Relaxed structures from a DFT study of SiH3SiH2 adsorbed on Mo(110) precovered with 8.0 O per nm²

They can include metastable forms and reference structures, such as a clean host or a free molecule. Learned potentials proposed many of the starting structures, and made any amorphous part.

A slab (H5Mo64O9Si2), relaxed in rev-vdW-DF2 with the first 32 atoms held:
80
Lattice="10.9074 0 0 -3.6358 10.2836 0 0 0 22.5" pbc="T T F"
Mo 0 0 6
Mo 2.727 0 6
Mo 5.454 0 6
Mo 8.181 0 6
Mo -0.909 2.571 6
Mo 1.818 2.571 6
Mo 4.545 2.571 6
Mo 7.272 2.571 6
Mo -1.818 5.142 6
Mo 0.909 5.142 6
Mo 3.636 5.142 6
Mo 6.363 5.142 6
Mo -2.727 7.713 6
Mo 0 7.713 6
Mo 2.727 7.713 6
Mo 5.454 7.713 6
Mo 0.909 1.285 8.226
Mo 3.636 1.285 8.226
Mo 6.363 1.285 8.226
Mo 9.089 1.285 8.226
Mo 0 3.856 8.226
Mo 2.727 3.856 8.226
Mo 5.454 3.856 8.226
Mo 8.181 3.856 8.226
Mo -0.909 6.427 8.226
Mo 1.818 6.427 8.226
Mo 4.545 6.427 8.226
Mo 7.272 6.427 8.226
Mo -1.818 8.998 8.226
Mo 0.909 8.998 8.226
Mo 3.636 8.998 8.226
Mo 6.363 8.998 8.226
Mo -0.016 7.698 10.427
Mo 2.73 7.704 10.4
Mo 5.472 7.699 10.442
Mo 1.853 10.261 10.441
Mo 8.18 0.007 10.467
Mo 1.854 2.548 10.501
Mo 4.597 2.538 10.473
Mo -0.892 2.574 10.463
Mo 7.303 2.554 10.496
Mo -1.812 5.145 10.484
Mo 0.936 5.14 10.479
Mo 3.652 5.134 10.476
Mo 6.379 5.126 10.487
Mo -2.718 7.71 10.463
Mo -3.615 10.264 10.473
Mo -0.871 10.261 10.469
Mo -0.923 6.342 12.647
Mo 0.964 8.845 12.571
Mo 3.708 8.915 12.617
Mo 6.391 9 12.637
Mo 3.755 1.188 12.667
Mo 1.025 1.254 12.661
Mo 2.88 3.747 12.749
Mo 0.068 3.782 12.711
Mo 5.526 3.807 12.683
Mo 8.273 3.835 12.725
Mo 1.767 6.362 12.66
Mo 4.486 6.374 12.672
Mo 7.235 6.435 12.745
Mo 6.355 1.241 12.831
Mo 9.242 1.247 12.758
Mo -1.783 8.93 12.761
O 2.358 0.324 13.857
O 1.424 2.838 13.874
O 6.814 2.929 13.904
O 9.611 2.932 13.92
O 3.101 5.418 13.863
O 0.407 5.46 13.861
O 5.79 5.464 13.869
O 8.598 5.505 13.891
O 7.69 8.091 13.915
H 0.67 8.985 14.396
H 5.776 0.854 14.645
H 8.602 1.056 14.569
Si 2.27 9.526 14.618
Si 4.999 9.756 14.613
H 2.259 9.29 16.093
H 5.121 9.57 16.092

A slab (H5Mo64O9Si2), relaxed in rev-vdW-DF2 with the first 32 atoms held:
80
Lattice="10.9074 0 0 -3.6358 10.2836 0 0 0 22.5" pbc="T T F"
Mo 0 0 6
Mo 2.727 0 6
Mo 5.454 0 6
Mo 8.181 0 6
Mo -0.909 2.571 6
Mo 1.818 2.571 6
Mo 4.545 2.571 6
Mo 7.272 2.571 6
Mo -1.818 5.142 6
Mo 0.909 5.142 6
Mo 3.636 5.142 6
Mo 6.363 5.142 6
Mo -2.727 7.713 6
Mo 0 7.713 6
Mo 2.727 7.713 6
Mo 5.454 7.713 6
Mo 0.909 1.285 8.226
Mo 3.636 1.285 8.226
Mo 6.363 1.285 8.226
Mo 9.089 1.285 8.226
Mo 0 3.856 8.226
Mo 2.727 3.856 8.226
Mo 5.454 3.856 8.226
Mo 8.181 3.856 8.226
Mo -0.909 6.427 8.226
Mo 1.818 6.427 8.226
Mo 4.545 6.427 8.226
Mo 7.272 6.427 8.226
Mo -1.818 8.998 8.226
Mo 0.909 8.998 8.226
Mo 3.636 8.998 8.226
Mo 6.363 8.998 8.226
Mo -2.723 7.707 10.436
Mo -0.024 7.705 10.442
Mo 2.733 7.698 10.405
Mo 5.487 7.687 10.449
Mo 1.856 10.273 10.449
Mo 4.583 2.543 10.507
Mo -0.887 2.57 10.457
Mo 1.844 2.554 10.508
Mo 7.301 2.563 10.503
Mo -1.813 5.142 10.46
Mo 0.931 5.141 10.463
Mo 3.651 5.135 10.488
Mo 6.373 5.13 10.458
Mo -3.609 10.26 10.482
Mo -0.878 10.266 10.46
Mo 4.573 10.28 10.47
Mo -0.916 6.4 12.552
Mo 0.988 8.911 12.571
Mo 3.734 8.894 12.626
Mo 6.413 8.941 12.645
Mo 3.791 1.223 12.749
Mo 1.024 1.289 12.658
Mo 2.767 3.784 12.742
Mo 5.494 3.78 12.739
Mo 8.197 3.78 12.654
Mo -0.021 3.857 12.736
Mo 4.499 6.339 12.673
Mo 1.783 6.382 12.658
Mo 7.276 6.35 12.722
Mo 6.457 1.169 12.804
Mo 9.281 1.192 12.789
Mo -1.756 8.987 12.753
O 2.313 0.341 13.885
O 4.085 2.84 13.937
O 1.303 2.884 13.896
O 6.853 2.878 13.899
O 9.529 2.928 13.895
O 3.071 5.494 13.884
O 5.85 5.47 13.889
O 0.317 5.552 13.854
O 7.777 7.978 13.88
H 0.68 9.042 14.388
H 5.896 0.824 14.646
H 8.733 0.969 14.623
Si 2.312 9.504 14.626
Si 5.051 9.669 14.631
H 2.285 9.259 16.099
H 5.179 9.454 16.106

A slab (H5Mo64O9Si2), relaxed in rev-vdW-DF2 with the first 32 atoms held:
80
Lattice="10.9074 0 0 -3.6358 10.2836 0 0 0 22.5" pbc="T T F"
Mo 0 0 6
Mo 2.727 0 6
Mo 5.454 0 6
Mo 8.181 0 6
Mo -0.909 2.571 6
Mo 1.818 2.571 6
Mo 4.545 2.571 6
Mo 7.272 2.571 6
Mo -1.818 5.142 6
Mo 0.909 5.142 6
Mo 3.636 5.142 6
Mo 6.363 5.142 6
Mo -2.727 7.713 6
Mo 0 7.713 6
Mo 2.727 7.713 6
Mo 5.454 7.713 6
Mo 0.909 1.285 8.226
Mo 3.636 1.285 8.226
Mo 6.363 1.285 8.226
Mo 9.089 1.285 8.226
Mo 0 3.856 8.226
Mo 2.727 3.856 8.226
Mo 5.454 3.856 8.226
Mo 8.181 3.856 8.226
Mo -0.909 6.427 8.226
Mo 1.818 6.427 8.226
Mo 4.545 6.427 8.226
Mo 7.272 6.427 8.226
Mo -1.818 8.998 8.226
Mo 0.909 8.998 8.226
Mo 3.636 8.998 8.226
Mo 6.363 8.998 8.226
Mo -2.713 7.697 10.411
Mo -0.011 7.7 10.42
Mo 2.725 7.703 10.4
Mo 5.463 7.7 10.418
Mo 1.848 2.546 10.509
Mo 4.583 2.538 10.513
Mo -0.893 2.577 10.469
Mo 7.304 2.56 10.5
Mo 0.922 5.146 10.476
Mo 3.647 5.136 10.486
Mo 6.374 5.139 10.487
Mo -1.809 5.153 10.486
Mo -0.888 10.247 10.475
Mo -3.621 10.265 10.455
Mo 1.856 10.264 10.452
Mo 4.569 10.281 10.467
Mo 0.988 8.897 12.581
Mo 3.729 8.898 12.616
Mo 6.477 8.911 12.585
Mo 1.03 1.275 12.661
Mo 0.037 3.806 12.722
Mo 8.216 3.774 12.724
Mo -1.01 6.409 12.669
Mo 1.73 6.363 12.662
Mo 4.453 6.354 12.671
Mo 7.187 6.394 12.674
Mo -1.752 8.995 12.677
Mo 3.826 1.232 12.762
Mo 6.491 1.203 12.806
Mo 9.296 1.216 12.793
Mo 2.786 3.787 12.751
Mo 5.501 3.775 12.752
O 2.344 0.288 13.857
O 1.346 2.853 13.901
O 6.834 2.871 13.946
O 9.572 2.915 13.924
O 0.33 5.505 13.864
O 3.044 5.481 13.89
O 5.788 5.489 13.877
O 8.516 5.491 13.864
O 4.086 2.839 13.959
H 0.768 9.022 14.425
H 5.912 0.822 14.636
H 8.808 0.925 14.617
Si 2.367 9.508 14.63
Si 5.162 9.614 14.598
H 2.374 9.274 16.104
H 5.181 9.422 16.082

A slab (H5Mo64O9Si2), relaxed in rev-vdW-DF2 with the first 32 atoms held:
80
Lattice="10.9074 0 0 -3.6358 10.2836 0 0 0 22.5" pbc="T T F"
Mo 0 0 6
Mo 2.727 0 6
Mo 5.454 0 6
Mo 8.181 0 6
Mo -0.909 2.571 6
Mo 1.818 2.571 6
Mo 4.545 2.571 6
Mo 7.272 2.571 6
Mo -1.818 5.142 6
Mo 0.909 5.142 6
Mo 3.636 5.142 6
Mo 6.363 5.142 6
Mo -2.727 7.713 6
Mo 0 7.713 6
Mo 2.727 7.713 6
Mo 5.454 7.713 6
Mo 0.909 1.285 8.226
Mo 3.636 1.285 8.226
Mo 6.363 1.285 8.226
Mo 9.089 1.285 8.226
Mo 0 3.856 8.226
Mo 2.727 3.856 8.226
Mo 5.454 3.856 8.226
Mo 8.181 3.856 8.226
Mo -0.909 6.427 8.226
Mo 1.818 6.427 8.226
Mo 4.545 6.427 8.226
Mo 7.272 6.427 8.226
Mo -1.818 8.998 8.226
Mo 0.909 8.998 8.226
Mo 3.636 8.998 8.226
Mo 6.363 8.998 8.226
Mo 7.317 2.556 10.447
Mo 2.731 7.702 10.442
Mo 5.465 7.696 10.442
Mo 1.842 10.25 10.448
Mo 4.55 10.274 10.44
Mo 0.001 0 10.461
Mo 4.594 2.54 10.452
Mo -0.897 2.569 10.451
Mo 1.855 2.551 10.502
Mo 0.934 5.138 10.492
Mo 3.662 5.12 10.487
Mo 6.37 5.126 10.471
Mo 9.087 5.137 10.475
Mo -2.713 7.703 10.465
Mo -0.022 7.708 10.464
Mo -0.875 10.269 10.493
Mo 6.414 1.301 12.581
Mo 8.3 3.895 12.636
Mo 6.378 8.996 12.59
Mo 3.721 1.152 12.708
Mo 0.974 1.278 12.656
Mo 2.907 3.677 12.743
Mo 0.082 3.829 12.713
Mo 5.569 3.785 12.68
Mo 1.849 6.302 12.657
Mo -0.854 6.404 12.721
Mo 4.523 6.367 12.686
Mo 7.255 6.454 12.739
Mo 0.998 8.83 12.737
Mo 3.712 8.905 12.664
Mo -1.834 8.972 12.748
Mo 9.163 1.29 12.806
O 2.248 0.37 13.882
O 1.423 2.877 13.877
O 9.559 2.982 13.897
O 3.18 5.375 13.86
O 5.863 5.375 13.859
O 0.485 5.465 13.895
O 8.591 5.487 13.872
O -0.484 8.013 13.916
O 7.628 8.094 13.908
H 0.809 10.118 14.107
H 6.238 1.299 14.459
Si 2.482 9.926 14.598
H 8.818 0.964 14.704
Si 5.095 9.669 14.661
H 5.458 9.339 16.073
H 2.218 9.916 16.068

A slab (H5Mo64O9Si2), relaxed in rev-vdW-DF2 with the first 32 atoms held:
80
Lattice="10.9074 0 0 -3.6358 10.2836 0 0 0 22.5" pbc="T T F"
Mo 0 0 6
Mo 2.727 0 6
Mo 5.454 0 6
Mo 8.181 0 6
Mo -0.909 2.571 6
Mo 1.818 2.571 6
Mo 4.545 2.571 6
Mo 7.272 2.571 6
Mo -1.818 5.142 6
Mo 0.909 5.142 6
Mo 3.636 5.142 6
Mo 6.363 5.142 6
Mo -2.727 7.713 6
Mo 0 7.713 6
Mo 2.727 7.713 6
Mo 5.454 7.713 6
Mo 0.909 1.285 8.226
Mo 3.636 1.285 8.226
Mo 6.363 1.285 8.226
Mo 9.089 1.285 8.226
Mo 0 3.856 8.226
Mo 2.727 3.856 8.226
Mo 5.454 3.856 8.226
Mo 8.181 3.856 8.226
Mo -0.909 6.427 8.226
Mo 1.818 6.427 8.226
Mo 4.545 6.427 8.226
Mo 7.272 6.427 8.226
Mo -1.818 8.998 8.226
Mo 0.909 8.998 8.226
Mo 3.636 8.998 8.226
Mo 6.363 8.998 8.226
Mo 8.188 0.006 10.386
Mo 7.282 2.582 10.439
Mo 4.584 2.545 10.468
Mo 9.997 2.549 10.455
Mo 1.845 2.551 10.509
Mo 0.904 5.13 10.459
Mo 3.666 5.125 10.471
Mo 6.375 5.136 10.463
Mo 9.083 5.137 10.488
Mo -2.702 7.696 10.465
Mo 0.013 7.696 10.502
Mo 2.728 7.699 10.458
Mo 5.479 7.712 10.459
Mo -0.863 10.248 10.5
Mo -3.62 10.27 10.455
Mo 1.844 10.252 10.453
Mo 6.5 1.257 12.58
Mo 9.204 1.327 12.644
Mo 8.255 3.877 12.647
Mo 4.551 6.378 12.638
Mo 3.753 8.969 12.631
Mo 6.38 9.059 12.592
Mo 3.803 1.16 12.739
Mo 1.002 1.282 12.668
Mo 2.801 3.759 12.662
Mo 0.073 3.853 12.708
Mo -0.859 6.416 12.736
Mo 7.259 6.442 12.733
Mo 5.519 3.814 12.771
Mo 1.913 6.293 12.762
Mo 1.003 8.924 12.806
Mo -1.815 9.005 12.758
O 2.292 0.372 13.895
O 4.111 2.848 13.884
O 1.407 2.899 13.862
O 9.55 2.88 13.862
O 0.436 5.413 13.923
O 5.849 5.452 13.904
O 8.59 5.476 13.873
O -0.479 8.049 13.925
O 7.587 8.159 13.88
H 6.291 1.493 14.405
H 1.891 6.978 14.561
Si 3.409 7.446 14.611
Si 2.7 10.089 14.636
H 1.164 9.65 14.651
H 3.615 7.388 16.092
H 2.941 10.181 16.107

A slab (Mo64O9), relaxed in rev-vdW-DF2 with the first 32 atoms held:
73
Lattice="10.9074 0 0 -3.6358 10.2836 0 0 0 22.5" pbc="T T F"
Mo 0 0 6
Mo 2.727 0 6
Mo 5.454 0 6
Mo 8.181 0 6
Mo -0.909 2.571 6
Mo 1.818 2.571 6
Mo 4.545 2.571 6
Mo 7.272 2.571 6
Mo -1.818 5.142 6
Mo 0.909 5.142 6
Mo 3.636 5.142 6
Mo 6.363 5.142 6
Mo -2.727 7.713 6
Mo 0 7.713 6
Mo 2.727 7.713 6
Mo 5.454 7.713 6
Mo 0.909 1.285 8.226
Mo 3.636 1.285 8.226
Mo 6.363 1.285 8.226
Mo 9.089 1.285 8.226
Mo 0 3.856 8.226
Mo 2.727 3.856 8.226
Mo 5.454 3.856 8.226
Mo 8.181 3.856 8.226
Mo -0.909 6.427 8.226
Mo 1.818 6.427 8.226
Mo 4.545 6.427 8.226
Mo 7.272 6.427 8.226
Mo -1.818 8.998 8.226
Mo 0.909 8.998 8.226
Mo 3.636 8.998 8.226
Mo 6.363 8.998 8.226
Mo -2.712 7.699 10.43
Mo 2.756 7.703 10.429
Mo 4.56 10.264 10.44
Mo -0.894 2.551 10.477
Mo 1.835 2.558 10.504
Mo 4.57 2.553 10.49
Mo 7.285 2.557 10.497
Mo -1.812 5.135 10.469
Mo 0.926 5.134 10.479
Mo 3.651 5.144 10.497
Mo 6.38 5.137 10.47
Mo 0 7.712 10.471
Mo 5.497 7.687 10.46
Mo -3.606 10.248 10.473
Mo -0.887 10.266 10.461
Mo 1.833 10.262 10.456
Mo -0.92 6.398 12.578
Mo 1.042 8.948 12.572
Mo 3.697 8.972 12.579
Mo 6.338 8.999 12.598
Mo 3.826 1.21 12.727
Mo 6.509 1.198 12.676
Mo 9.29 1.234 12.663
Mo 1.046 1.277 12.664
Mo 2.79 3.778 12.738
Mo 5.514 3.794 12.737
Mo 8.222 3.798 12.679
Mo 1.775 6.408 12.684
Mo 4.483 6.377 12.689
Mo 7.261 6.363 12.734
Mo -1.76 8.948 12.727
Mo 0.001 3.85 12.763
O 7.662 8.079 13.83
O 2.387 0.285 13.853
O 4.133 2.829 13.916
O 6.863 2.776 13.863
O 9.524 2.819 13.887
O 1.335 2.862 13.898
O 0.327 5.546 13.873
O 3.079 5.489 13.878
O 5.844 5.485 13.891
